Relaxed structures from a DFT study of these cases:
- solid Ru(C18H30)(cod) (C18H30 has SMILES CCc1c(CC)c(CC)c(CC)c(CC)c1CC); molecular crystal, 2 formula units per primitive cell
- gaseous Ru(C18H30)(cod) (C18H30 has SMILES CCc1c(CC)c(CC)c(CC)c(CC)c1CC); 2 formula units per primitive cell

They can include metastable forms, forms that only their symmetry keeps from distorting, and reference structures, such as a clean host or a free molecule. Many lattices were held, and may come from another functional.

The crystal (RuC26H42), relaxed in rev-vdW-DF2 with the lattice free:
{"group": "P-1", "cell": {"a": 9.337, "b": 10.615, "c": 13.044, "alpha": 105.99, "beta": 96.26, "gamma": 115.43}, "sites": [["C", "2i", 0.0265, 0.7138, 0.7746], ["C", "2i", 0.0478, 0.8445, 0.6369], ["C", "2i", 0.0669, 0.2752, 0.3245], ["C", "2i", 0.0674, 0.1913, 0.6626], ["C", "2i", 0.0683, 0.2033, 0.8892], ["C", "2i", 0.0696, 0.9547, 0.1336], ["C", "2i", 0.0748, 0.3423, 0.6751], ["C", "2i", 0.1886, 0.858, 0.8368], ["C", "2i", 0.1899, 0.8437, 0.6046], ["C", "2i", 0.2143, 0.2079, 0.8452], ["C", "2i", 0.2161, 0.2053, 0.7344], ["C", "2i", 0.2202, 0.5946, 0.993], ["C", "2i", 0.2333, 0.7201, 0.6057], ["C", "2i", 0.3405, 0.8792, 0.8096], ["C", "2i", 0.3511, 0.7626, 0.7166], ["C", "2i", 0.3518, 0.2263, 0.0322], ["C", "2i", 0.353, 0.2102, 0.6924], ["C", "2i", 0.3548, 0.2009, 0.5744], ["C", "2i", 0.3557, 0.2229, 0.9157], ["C", "2i", 0.3573, 0.756, 0.0544], ["C", "2i", 0.3585, 0.7639, 0.2814], ["C", "2i", 0.3677, 0.9149, 0.3394], ["C", "2i", 0.4151, 0.3833, 0.118], ["C", "2i", 0.4311, 0.3531, 0.5597], ["C", "2i", 0.4932, 0.2233, 0.7623], ["C", "2i", 0.4948, 0.2323, 0.8744], ["H", "2i", 0.0151, 0.1105, 0.4065], ["H", "2i", 0.0177, 0.2632, 0.8538], ["H", "2i", 0.0226, 0.0176, 0.0993], ["H", "2i", 0.0376, 0.674, 0.3767], ["H", "2i", 0.0434, 0.8792, 0.3169], ["H", "2i", 0.0512, 0.6186, 0.747], ["H", "2i", 0.0515, 0.3109, 0.168], ["H", "2i", 0.0518, 0.1322, 0.5751], ["H", "2i", 0.0883, 0.4056, 0.7613], ["H", "2i", 0.1102, 0.2661, 0.9789], ["H", "2i", 0.1181, 0.5928, 0.9403], ["H", "2i", 0.1195, 0.6141, 0.5879], ["H", "2i", 0.1221, 0.0184, 0.2229], ["H", "2i", 0.1345, 0.3849, 0.3939], ["H", "2i", 0.1617, 0.2461, 0.3004], ["H", "2i", 0.1692, 0.9507, 0.0968], ["H", "2i", 0.1704, 0.5388, 0.0505], ["H", "2i", 0.1794, 0.4126, 0.6492], ["H", "2i", 0.1979, 0.9107, 0.9243], ["H", "2i", 0.2243, 0.8896, 0.5398], ["H", "2i", 0.2248, 0.1549, 0.0321], ["H", "2i", 0.2293, 0.1309, 0.5196], ["H", "2i", 0.2452, 0.6938, 0.2135], ["H", "2i", 0.265, 0.5274, 0.94], ["H", "2i", 0.269, 0.9013, 0.3814], ["H", "2i", 0.29, 0.6982, 0.5375], ["H", "2i", 0.3081, 0.8197, 0.1066], ["H", "2i", 0.3282, 0.6625, 0.738], ["H", "2i", 0.3444, 0.7031, 0.3389], ["H", "2i", 0.346, 0.438, 0.0954], ["H", "2i", 0.3569, 0.9684, 0.2798], ["H", "2i", 0.3594, 0.4116, 0.5799], ["H", "2i", 0.3933, 0.8092, 0.9935], ["H", "2i", 0.4027, 0.3769, 0.1998], ["H", "2i", 0.4227, 0.1754, 0.0589], ["H", "2i", 0.423, 0.1423, 0.5443], ["H", "2i", 0.4361, 0.3378, 0.4733], ["H", "2i", 0.4426, 0.5726, 0.387], ["H", "2i", 0.4525, 0.9456, 0.8787], ["H", "2i", 0.4547, 0.5423, 0.8733], ["H", "2i", 0.4786, 0.8096, 0.709], ["H", "2i", 0.4866, 0.9924, 0.4009], ["Ru", "2i", 0.2654, 0.021, 0.7593]]}

A free molecule (26 C, 42 H and 1 Ru atoms), relaxed in rev-vdW-DF2:
69
pbc="F F F"
H -3.518 -3.256 -0.147
H -2.202 -2.742 0.948
H -1.845 -3.083 -0.747
H -4.204 0.859 3.019
H -4.213 0.86 1.24
H -3.312 2.106 2.111
H -2.399 -0.64 -4.531
H -1.726 0.947 -4.109
H -3.075 0.287 -3.169
H -0.165 3.579 3.723
H -0.573 3.896 2.019
H -1.678 2.954 3.037
H 0.693 3.166 -4.126
H -0.882 2.702 -3.433
H 0.229 3.707 -2.495
H 3.658 3.095 0.191
H 3.23 1.564 -0.624
H 3.05 1.702 1.127
H 1.388 -3.721 2.516
H -0.263 -3.502 1.929
H 3.416 -2.58 1.485
H 4.185 -0.999 1.488
H 2.253 -3.919 0.302
H 0.621 -4.51 0.027
H 3.954 -2.403 -0.832
H 3.875 -0.64 -0.79
H -3.71 -0.829 0.216
H -3.287 -1.134 -1.449
H -1.791 0.3 3.075
H -2.648 -0.914 2.144
H -1.529 -1.672 -2.498
H -0.2 -0.847 -3.273
H -0.016 1.095 3.205
H 1.198 2.051 2.394
H 1.882 1.792 -2.385
H 0.825 0.807 -3.38
H 1.48 3.385 -0.919
H 1.262 3.456 0.81
H 0.248 -1.323 2.773
H 2.192 -0.027 2.241
H 0.236 -2.756 -1.476
H 1.938 -1.184 -2.084
C -2.599 -2.652 -0.074
C -3.587 1.042 2.126
C -2.142 0.022 -3.69
C -0.617 3.141 2.82
C 0.18 2.863 -3.199
C 2.945 2.255 0.183
C 0.781 -3.194 1.749
C 3.317 -1.553 1.093
C 1.192 -3.616 0.328
C 3.357 -1.55 -0.444
C -2.89 -1.186 -0.424
C -2.338 0.142 2.135
C -1.149 -0.67 -2.743
C 0.116 1.853 2.418
C 0.824 1.594 -2.612
C 1.512 2.767 -0.01
C 0.863 -1.689 1.937
C 2.03 -0.918 1.621
C 0.947 -2.496 -0.683
C 1.963 -1.55 -1.046
C -1.706 -0.239 -0.293
C -1.436 0.411 0.948
C -0.886 0.075 -1.448
C -0.297 1.281 1.075
C 0.104 1.117 -1.369
C 0.443 1.687 -0.105
Ru 0.496 -0.569 0.156
